Relaxed structures from a DFT study of interstitial H near the interface of amorphous SiO2 on amorphous InGaZnO4

They can include metastable forms and reference structures, such as a clean host or a free molecule. Learned potentials proposed many of the starting structures, and made any amorphous part.

A periodic cell (Ga20HIn20O150Si35Zn20, charge +1), relaxed in HSE06:
246
Lattice="11 0 0 0 11 0 0 0 26.3236" pbc="T T T"
Si 9.31 10.075 0.059
O 7.622 9.971 0.162
O 9.755 0.568 0.255
O 6.721 1.899 0.408
O 1.545 7.531 0.532
Zn 8.827 2.141 0.56
O 4.63 3.76 0.561
Zn 0.44 5.851 0.631
Ga 6.278 0.157 0.72
O 2.132 2.533 0.702
O 2.21 10.51 0.813
In 5.387 5.805 0.938
O 9.537 6.078 0.981
O 6.691 7.424 1.076
O 9.989 9.088 1.174
In 8.637 7.626 1.898
Zn 2.962 3.9 2.002
Ga 0.914 8.719 1.962
O 9.038 3.228 2.126
In 1.915 1.028 2.205
O 1.029 4.747 2.193
O 6.027 10.768 2.467
O 4.3 5.411 2.676
Zn 4.59 9.395 2.78
Ga 10.666 3.611 2.854
O 2.688 8.475 2.867
O 10.923 7.483 3.091
O 0.742 10.271 3.108
O 5.973 2.841 3.176
O 0.404 1.999 3.273
O 3.093 2.539 3.436
Zn 7.844 2.513 3.447
O 3.502 10.948 3.375
O 8.145 8.566 3.659
Ga 5.534 4.507 3.806
Zn 3.634 6.996 3.77
O 6.997 5.609 3.916
Zn 0.757 5.907 3.945
Zn 7.397 10.315 3.859
In 5.031 1.21 4.028
O 8.537 0.861 4.222
Ga 2.212 9.882 4.187
O 5.119 8.204 4.278
O 10.323 4.517 4.485
In 10.617 0.634 4.647
In 9.922 8.175 4.799
O 2.392 6.134 4.942
Zn 6.819 7.394 4.862
Ga 2.546 2.208 5.182
O 6.147 10.887 5.264
O 1.718 0.566 5.391
In 8.383 4.947 5.391
O 4.739 4.582 5.461
O 7.273 3.169 5.578
O 2.611 9.019 5.722
O 10.556 9.849 5.708
O 8.564 6.959 5.822
O 4.243 1.888 5.902
Zn 5.044 9.314 5.991
O 0.171 7.014 6.104
O 1.845 3.568 6.243
O 10.092 1.869 6.301
Zn 10.856 3.66 6.339
Ga 3.128 4.98 6.298
In 7.92 1.271 6.359
Ga 1.871 7.536 6.534
Ga 5.624 3.528 6.748
O 6.222 7.955 6.965
O 9.44 4.795 7.282
In 1.986 10.49 7.264
O 8.175 10.513 7.417
O 2.976 6.384 7.453
Ga 10.014 6.624 7.526
O 6.114 1.844 7.604
Zn 10.037 9.835 7.59
O 4.234 10.156 7.57
Ga 4.49 0.976 7.653
O 6.583 4.911 7.673
O 3.972 3.894 7.902
Ga 7.524 8.859 7.882
O 2.728 1.269 8.159
O 9.214 8.133 8.248
O 1.572 8.624 8.192
Zn 10.348 1.661 8.342
O 8.47 2.233 8.438
Zn 5.705 6.631 8.399
O 0.302 10.988 8.45
Ga 2.382 3.019 8.476
Ga 7.953 4.033 8.606
O 0.55 3.258 8.74
O 0.361 6.161 8.794
Ga 6.786 1.497 9.403
In 2.294 6.97 9.41
O 4.354 7.639 9.503
O 6.846 9.142 9.586
O 5.014 0.72 9.676
Ga 10.782 4.678 9.672
In 4.746 9.621 9.713
Zn 4.814 4.087 9.831
O 6.611 3.314 9.93
O 8.948 4.881 9.928
Zn 0.917 9.64 9.997
O 3.112 3.01 10.26
O 6.314 6.149 10.432
O 3.503 5.555 10.573
O 2.857 10.122 10.749
O 7.658 0.735 10.825
In 8.343 9.713 10.882
O 10.306 10.349 10.863
In 3.162 1.116 11.026
O 1.396 7.988 11.102
Ga 7.946 5.834 11.222
O 0.539 4.962 11.333
Ga 4.794 6.732 11.315
O 9.781 2.494 11.454
Zn 2.374 4.282 11.533
O 9.008 7.25 11.682
In 7.753 2.655 11.811
Ga 10.602 0.886 11.87
O 1.298 1.578 12.011
O 4.761 8.482 12.061
O 5.742 2.496 12.365
In 0.142 6.895 12.36
Zn 10.578 3.826 12.631
O 7.62 4.625 12.578
In 2.711 8.9 12.728
O 7.581 9.483 12.79
O 3.633 1.136 13.089
O 4.592 5.705 13.074
O 9.952 0.028 13.437
O 2.212 6.849 13.392
O 2.484 4.163 13.465
Zn 8.528 7.908 13.518
Ga 5.776 9.19 13.521
Si 5.146 1.538 13.557
O 5.951 0.127 13.677
Zn 7.931 0.192 13.743
O 10.268 5.482 13.674
O 10.417 8.369 13.718
O 1.392 10.108 13.764
In 5.989 4.226 13.897
Si 3.146 5.616 13.894
In 1.932 2.064 14.009
O 8.253 2.084 14.015
O 10.883 2.678 14.165
Si 10.861 9.858 14.162
O 6.711 7.785 14.42
O 4.115 9.201 14.516
O 5.156 2.542 14.793
Si 9.489 2.532 14.984
Si 9.777 5.431 15.207
O 8.691 6.626 15.447
O 6.371 5.326 15.521
O 3.448 5.632 15.485
O 9.106 4.006 15.554
Si 7.047 6.739 15.63
O 10.401 10.014 15.728
O 2.115 1.989 15.986
Si 4.092 9.676 16.075
O 9.743 1.537 16.232
O 0.055 5.64 16.162
O 5.405 10.591 16.29
O 2.775 10.491 16.501
O 7.924 10.756 16.483
Si 9.528 10.996 16.657
Si 3.642 5.115 17.005
Si 2.502 0.969 17.133
O 4.43 3.732 17.078
O 6.697 7.402 17.059
O 4.259 8.448 17.096
Si 6.539 0.176 17.248
O 6.346 1.775 17.418
O 2.147 4.957 17.642
Si 0.639 5.517 17.636
Si 4.983 2.504 17.932
Si 5.3 7.495 17.87
O 3.815 1.395 17.997
O 4.498 6.106 17.963
O 1.323 0.874 18.241
O 9.943 10.761 18.195
O 0.601 7.009 18.269
O 10.695 4.556 18.566
O 6.493 10.526 18.73
Si 10.973 0.663 19.051
O 10.189 2.059 19.323
O 5.751 8.071 19.328
O 5.334 3.05 19.431
O 2.629 8.146 19.593
Si 1.204 7.397 19.696
Si 10.347 3.572 19.766
Si 5.896 9.595 19.892
O 4.381 9.97 20.353
O 0.288 0.001 20.481
O 3.046 3.838 20.474
O 1.44 6.016 20.503
O 0.206 8.36 20.521
Si 4.65 3.771 20.675
O 9.056 4.036 20.662
O 0.535 3.599 20.918
O 5.125 5.308 20.862
Si 3.358 8.843 20.866
Si 1.807 4.602 21.121
O 6.768 9.764 21.234
Si 0.633 9.695 21.349
O 4.051 7.658 21.744
O 2.205 9.585 21.72
O 4.951 2.955 22.036
Si 4.991 6.388 22.053
H 10.883 3.374 22.231
Si 8.697 3.969 22.223
O 6.493 6.878 22.328
O 7.516 2.979 22.565
O 1.928 4.79 22.709
O 10.846 9.773 22.734
O 8.896 8.01 22.799
Si 6.786 10.32 22.765
O 6.079 0.774 22.904
Si 6.068 2.366 23.026
O 10.154 3.406 22.953
O 8.55 5.394 22.95
O 8.363 10.585 23.083
Si 7.838 6.869 23.175
O 4.383 5.588 23.353
Si 9.439 9.43 23.398
O 6.16 9.268 23.79
Si 2.937 5.107 23.927
O 5.754 2.853 24.532
Si 10.579 3.478 24.639
O 0.752 2.401 24.761
O 2.967 3.727 24.778
O 2.37 6.378 24.757
O 7.558 6.874 24.771
O 9.662 9.33 24.983
O 2.991 0.961 25.076
O 2.832 9.116 25.076
O 10.881 4.969 25.158
O 9.113 3.201 25.251
Si 2.261 2.394 25.422
In 6.188 8.456 25.632
In 8.663 5.299 25.679
Si 2.753 7.621 25.734
Si 3.189 10.52 25.862
Si 5.93 3.207 26.103
O 4.301 7.313 26.217
O 4.804 10.341 26.25
O 6.857 4.545 26.307

A periodic cell (Ga20HIn20O150Si35Zn20, net moment 1 μB), relaxed in HSE06:
246
Lattice="11 0 0 0 11 0 0 0 26.3236" pbc="T T T"
O 4.769 10.323 0.007
Si 9.313 10.084 0.089
O 7.623 9.97 0.176
O 9.753 0.556 0.399
O 6.718 1.901 0.408
O 1.558 7.5 0.523
Zn 8.846 2.159 0.586
O 4.65 3.767 0.557
Zn 0.435 5.813 0.596
Ga 6.277 0.162 0.719
O 2.175 2.512 0.725
O 2.148 10.463 0.817
In 5.394 5.803 0.917
O 9.529 6.058 0.995
O 6.648 7.46 1.114
O 9.997 9.052 1.165
In 8.617 7.611 1.873
Ga 0.932 8.724 1.922
Zn 2.995 3.882 1.984
In 1.909 1.015 2.2
O 9.051 3.226 2.179
O 1.047 4.738 2.194
O 6.046 10.783 2.479
O 4.319 5.411 2.676
Zn 4.614 9.391 2.741
O 2.721 8.47 2.848
Ga 10.687 3.611 2.866
O 10.975 7.49 3.092
O 0.749 10.259 3.12
O 5.99 2.838 3.194
O 0.437 2.006 3.306
O 3.12 2.537 3.443
O 3.509 10.943 3.356
Zn 7.855 2.497 3.466
O 8.164 8.557 3.652
Ga 5.547 4.509 3.801
Zn 3.661 6.995 3.759
O 7.01 5.611 3.927
Zn 0.8 5.907 3.906
Zn 7.41 10.307 3.856
In 5.034 1.204 4.022
O 8.551 0.847 4.242
Ga 2.235 9.858 4.165
O 5.139 8.215 4.276
O 10.355 4.525 4.5
In 10.634 0.624 4.651
In 9.951 8.17 4.775
O 2.416 6.139 4.944
Zn 6.84 7.4 4.854
Ga 2.553 2.205 5.175
O 6.163 10.891 5.27
O 1.732 0.561 5.397
In 8.41 4.947 5.377
O 4.755 4.578 5.462
O 7.294 3.173 5.596
O 2.623 9.017 5.716
O 10.543 9.846 5.717
O 8.589 6.96 5.822
O 4.249 1.88 5.905
Zn 5.06 9.318 5.984
O 0.186 7.021 6.106
O 10.105 1.867 6.306
O 1.863 3.562 6.257
Zn 10.868 3.66 6.334
Ga 3.145 4.979 6.294
In 7.928 1.262 6.36
Ga 1.888 7.531 6.525
Ga 5.643 3.529 6.747
O 6.232 7.957 6.971
O 9.446 4.795 7.285
In 1.995 10.489 7.256
O 2.99 6.381 7.455
Ga 10.012 6.631 7.51
O 8.173 10.524 7.456
Ga 4.497 0.978 7.648
O 6.123 1.843 7.606
Zn 10.038 9.833 7.596
O 4.244 10.156 7.567
O 6.584 4.915 7.686
O 3.987 3.892 7.903
Ga 7.527 8.86 7.896
O 2.736 1.265 8.174
O 1.586 8.626 8.188
Zn 10.357 1.661 8.339
O 9.217 8.132 8.257
O 8.48 2.235 8.444
Zn 5.702 6.633 8.398
O 0.311 10.986 8.449
Ga 2.388 3.022 8.462
Ga 7.962 4.035 8.603
O 0.556 3.261 8.74
O 0.362 6.168 8.788
Ga 6.8 1.492 9.4
In 2.292 6.973 9.406
O 4.353 7.643 9.505
O 6.845 9.13 9.601
O 5.021 0.719 9.676
Ga 10.782 4.684 9.661
In 4.747 9.625 9.712
Zn 4.822 4.089 9.826
O 6.618 3.31 9.931
O 8.948 4.889 9.928
Zn 0.918 9.645 9.99
O 3.113 3.018 10.254
O 6.302 6.143 10.436
O 3.497 5.56 10.571
O 2.856 10.125 10.748
O 7.66 0.728 10.83
In 8.341 9.702 10.9
O 10.302 10.349 10.856
In 3.156 1.121 11.008
O 1.39 7.995 11.099
Ga 7.938 5.836 11.22
O 0.535 4.968 11.326
Ga 4.784 6.735 11.319
O 9.775 2.5 11.445
Zn 2.371 4.285 11.528
O 8.99 7.263 11.679
In 7.747 2.654 11.811
Ga 10.592 0.891 11.859
O 1.29 1.579 11.998
O 4.75 8.484 12.068
O 5.733 2.496 12.356
In 0.135 6.902 12.352
Zn 10.573 3.832 12.622
O 7.609 4.628 12.574
In 2.7 8.909 12.732
O 7.574 9.483 12.81
O 3.622 1.136 13.074
O 4.578 5.707 13.075
O 9.939 0.034 13.424
O 2.202 6.854 13.387
Si 5.133 1.54 13.547
O 2.47 4.168 13.459
Zn 8.515 7.9 13.53
Ga 5.76 9.194 13.531
O 5.939 0.13 13.673
O 10.253 5.49 13.657
O 10.408 8.376 13.704
Zn 7.919 0.195 13.758
O 1.376 10.118 13.764
In 5.975 4.226 13.891
Si 3.131 5.619 13.897
In 1.923 2.061 14.001
O 8.243 2.091 14.007
O 10.874 2.68 14.153
Si 10.844 9.865 14.155
O 6.678 7.776 14.416
O 4.094 9.218 14.52
O 5.137 2.545 14.781
Si 9.481 2.538 14.977
Si 9.77 5.443 15.197
O 8.67 6.634 15.42
O 9.102 4.015 15.538
O 6.366 5.314 15.517
O 3.429 5.639 15.485
Si 7.025 6.734 15.626
O 10.366 10.012 15.713
O 2.12 1.996 15.972
O 0.045 5.675 16.141
Si 4.071 9.689 16.085
O 9.733 1.536 16.214
O 5.39 10.598 16.29
O 2.76 10.506 16.519
O 7.902 10.773 16.482
Si 9.51 0 16.657
Si 3.602 5.12 17.014
Si 2.481 0.991 17.144
O 4.397 3.739 17.07
O 6.675 7.395 17.054
O 4.245 8.453 17.093
Si 6.516 0.19 17.256
O 6.316 1.786 17.41
O 2.106 4.964 17.633
Si 0.586 5.508 17.638
Si 4.964 2.527 17.943
Si 5.281 7.496 17.873
O 3.793 1.417 18.012
O 4.471 6.112 17.961
O 1.28 0.917 18.221
O 9.934 10.755 18.185
O 0.554 6.994 18.287
O 10.607 4.537 18.492
O 6.468 10.537 18.735
Si 10.932 0.699 19.048
O 10.097 2.062 19.287
O 5.747 8.079 19.32
O 5.349 3.092 19.418
O 2.589 8.107 19.597
Si 1.148 7.379 19.722
Si 10.353 3.571 19.76
Si 5.865 9.603 19.896
O 4.337 9.955 20.319
O 0.281 0.02 20.461
O 3.127 4.004 20.463
O 0.162 8.389 20.504
O 1.35 6.027 20.567
O 0.659 3.52 20.695
Si 4.71 3.846 20.673
O 9.118 4.098 20.687
O 5.268 5.356 20.866
Si 3.328 8.82 20.855
Si 1.777 4.578 21.104
O 6.717 9.775 21.248
Si 0.61 9.715 21.332
O 4.05 7.655 21.732
O 2.18 9.569 21.708
O 4.989 3.006 22.022
Si 5.013 6.404 22.067
H 2.422 1.466 22.21
Si 8.829 3.962 22.271
O 6.473 6.958 22.426
O 7.559 3.016 22.537
O 1.912 4.737 22.698
O 10.832 9.807 22.721
O 8.898 8.033 22.834
Si 6.759 10.36 22.772
O 6.083 0.826 22.878
Si 6.125 2.423 22.997
O 10.163 3.435 23.009
O 8.534 5.408 22.991
O 8.341 10.599 23.076
Si 7.855 6.875 23.21
O 4.365 5.57 23.324
Si 9.433 9.466 23.401
O 6.108 9.359 23.834
Si 2.918 5.074 23.897
O 5.792 2.886 24.516
Si 10.567 3.464 24.58
O 2.368 6.36 24.73
O 0.733 2.381 24.839
O 2.965 3.712 24.788
O 7.587 6.914 24.817
O 9.681 9.412 24.986
O 2.982 0.938 25.111
O 2.831 9.099 25.079
O 10.887 4.955 25.174
O 9.135 3.197 25.329
Si 2.247 2.383 25.43
In 8.699 5.279 25.645
In 6.19 8.453 25.625
Si 2.754 7.591 25.712
Si 3.165 10.495 25.884
Si 5.953 3.219 26.088
O 4.306 7.291 26.187
O 6.876 4.559 26.316

A periodic cell (Ga20HIn20O150Si35Zn20, charge -1), relaxed in HSE06:
246
Lattice="11 0 0 0 11 0 0 0 26.3236" pbc="T T T"
O 6.805 4.579 0.014
O 4.659 10.352 0.046
O 7.462 9.988 0.111
Si 9.128 10.175 0.171
O 6.583 1.937 0.44
O 4.544 3.823 0.504
O 1.398 7.53 0.49
Zn 0.307 5.75 0.607
Zn 8.74 2.252 0.694
O 2.17 2.469 0.723
Ga 6.19 0.198 0.77
O 1.995 10.478 0.756
O 9.448 0.547 0.858
In 5.301 5.85 0.851
O 9.37 6.083 0.875
O 9.79 8.991 1.115
O 6.273 7.673 1.372
In 8.342 7.539 1.775
Ga 0.601 8.725 1.752
Zn 3 3.854 1.954
In 1.949 0.979 2.223
O 1.027 4.696 2.164
O 9.013 3.321 2.277
O 6.096 10.677 2.512
Zn 5.114 8.91 2.577
O 4.409 5.322 2.679
O 3.226 8.283 2.668
Ga 10.716 3.54 2.874
O 0.044 7.399 3.019
O 0.858 10.023 3.095
O 0.357 1.868 3.187
O 6.004 2.701 3.227
O 3.482 10.974 3.308
Zn 7.882 2.425 3.516
O 3.063 2.593 3.46
O 8.198 8.473 3.617
Ga 5.629 4.407 3.775
Zn 3.856 6.859 3.823
Ga 2.506 9.522 3.823
O 7.096 5.52 3.923
Zn 0.901 5.848 3.862
Zn 7.525 10.253 3.866
In 5.07 1.037 4.038
O 8.611 0.801 4.268
O 5.295 8.095 4.435
O 10.49 4.447 4.532
In 10.707 0.585 4.68
In 10.031 8.112 4.676
O 2.493 6.093 4.93
Zn 6.96 7.29 4.95
Ga 2.625 2.211 5.193
In 8.532 4.856 5.33
O 6.281 10.828 5.31
O 4.832 4.528 5.447
O 1.677 0.691 5.48
O 7.367 3.127 5.604
O 2.624 9.02 5.572
O 10.412 9.813 5.674
O 8.714 6.876 5.796
O 4.306 1.805 5.897
Zn 5.186 9.264 6.027
O 0.271 7.018 6.053
O 10.118 1.846 6.322
O 1.958 3.558 6.346
Ga 3.244 4.97 6.305
In 7.977 1.195 6.365
Zn 10.955 3.605 6.382
Ga 1.979 7.531 6.454
Ga 5.735 3.511 6.744
O 6.356 7.924 7.049
In 2.071 10.49 7.152
O 9.519 4.758 7.286
O 3.106 6.412 7.413
Ga 10.079 6.611 7.438
O 4.301 10.123 7.547
O 6.189 1.822 7.605
Zn 10.102 9.799 7.574
O 8.224 10.545 7.607
Ga 4.566 0.947 7.653
O 6.658 4.897 7.684
O 4.079 3.879 7.898
Ga 7.617 8.848 7.977
O 1.673 8.627 8.103
O 2.815 1.231 8.22
O 9.306 8.098 8.246
Zn 10.409 1.617 8.335
Ga 2.447 3.005 8.408
Zn 5.774 6.61 8.418
O 0.388 10.953 8.404
O 8.545 2.221 8.483
Ga 8.037 4.023 8.592
O 0.606 3.227 8.745
O 0.444 6.141 8.724
Ga 6.895 1.468 9.396
In 2.346 6.982 9.351
O 4.403 7.647 9.502
Ga 10.836 4.681 9.622
O 5.108 0.693 9.672
O 6.912 9.089 9.673
In 4.813 9.615 9.726
Zn 4.882 4.077 9.811
O 6.678 3.296 9.925
O 9.004 4.907 9.918
Zn 0.985 9.668 9.93
O 3.164 3.032 10.227
O 6.333 6.123 10.426
O 3.534 5.57 10.546
O 2.907 10.132 10.746
O 10.366 10.377 10.819
O 7.715 0.731 10.878
In 8.421 9.703 10.925
In 3.193 1.134 10.959
O 1.425 8.013 11.04
Ga 7.982 5.854 11.197
O 0.576 4.99 11.295
Ga 4.815 6.742 11.299
O 9.816 2.533 11.427
Zn 2.41 4.295 11.493
O 9.02 7.292 11.657
Ga 10.637 0.922 11.819
In 7.787 2.694 11.79
O 1.335 1.604 11.968
O 4.796 8.496 12.046
O 5.771 2.546 12.35
In 0.175 6.925 12.302
Zn 10.619 3.861 12.598
O 7.651 4.664 12.569
In 2.735 8.942 12.698
O 7.626 9.486 12.829
O 3.658 1.167 13.037
O 4.61 5.728 13.061
O 2.236 6.886 13.346
O 9.975 0.061 13.374
O 2.495 4.199 13.433
Si 5.165 1.567 13.521
Zn 8.55 7.89 13.535
Ga 5.805 9.213 13.504
O 5.977 0.159 13.618
O 10.287 5.52 13.628
Zn 7.953 0.242 13.678
O 10.445 8.395 13.652
O 1.403 10.135 13.75
In 6.005 4.246 13.878
Si 3.157 5.649 13.871
In 1.966 2.086 13.975
O 8.28 2.124 13.988
O 10.916 2.702 14.126
Si 10.863 9.884 14.115
O 6.687 7.784 14.41
O 4.143 9.257 14.483
O 5.163 2.559 14.768
Si 9.526 2.557 14.953
Si 9.803 5.473 15.167
O 8.685 6.652 15.386
O 9.161 4.036 15.522
O 6.393 5.323 15.514
O 3.438 5.684 15.462
Si 7.039 6.749 15.62
O 10.326 10.009 15.656
O 2.15 2.047 15.951
Si 4.129 9.744 16.041
O 0.068 5.754 16.109
O 9.772 1.534 16.172
O 5.428 10.679 16.251
O 2.814 10.562 16.446
Si 9.524 0.008 16.639
O 7.911 10.82 16.554
Si 3.6 5.18 16.998
Si 2.541 1.03 17.105
O 4.395 3.798 17.057
O 6.699 7.408 17.053
O 4.294 8.517 17.059
Si 6.512 0.263 17.276
O 6.339 1.866 17.438
O 2.101 5.041 17.613
Si 0.584 5.595 17.618
O 4.467 6.175 17.94
Si 5.299 7.547 17.864
O 3.836 1.47 17.99
Si 4.98 2.611 17.956
O 10.015 10.73 18.139
O 1.371 0.869 18.191
O 0.541 7.078 18.267
O 10.585 4.63 18.453
O 6.371 10.61 18.746
Si 0 0.706 18.98
O 10.2 2.096 19.066
O 5.73 8.139 19.311
O 5.326 3.214 19.425
Si 10.371 3.576 19.658
Si 1.069 7.441 19.738
O 2.529 8.136 19.66
Si 5.8 9.655 19.912
O 0.296 0.094 20.433
O 3.106 4.202 20.394
O 4.27 9.972 20.364
O 0.074 8.468 20.489
O 0.683 3.521 20.596
O 9.12 3.896 20.634
O 1.197 6.077 20.575
Si 4.675 3.995 20.67
O 5.265 5.482 20.919
Si 3.252 8.854 20.927
Si 1.719 4.641 21.065
O 6.68 9.843 21.241
Si 0.516 9.784 21.336
H 9.133 1.582 21.588
O 3.985 7.704 21.805
O 2.075 9.594 21.762
Si 8.942 2.977 21.989
O 4.865 3.144 22.024
Si 4.973 6.47 22.167
O 7.441 3.126 22.571
O 6.389 7.039 22.623
O 5.913 0.937 22.728
O 1.842 4.74 22.659
O 10.642 9.941 22.658
Si 6.596 10.475 22.752
Si 6.008 2.515 22.969
O 10.117 3.349 23.043
O 8.707 8.233 23.13
O 8.145 10.762 23.178
O 4.258 5.6 23.367
O 8.49 5.636 23.531
Si 7.716 7.02 23.54
Si 9.299 9.684 23.487
O 5.816 9.551 23.78
Si 2.802 5.079 23.893
O 5.691 2.901 24.516
Si 10.503 3.351 24.609
O 2.213 6.364 24.714
O 2.838 3.705 24.767
O 0.66 2.245 24.871
O 9.719 9.854 25.034
O 2.944 0.932 25.073
O 7.256 7.196 25.116
O 2.749 9.103 25.061
O 10.903 4.787 25.256
Si 2.179 2.354 25.427
O 9.075 3.07 25.358
In 8.636 5.205 25.499
In 5.854 8.624 25.573
Si 2.609 7.595 25.689
Si 3.056 10.505 25.871
Si 5.859 3.252 26.077
O 4.162 7.279 26.134
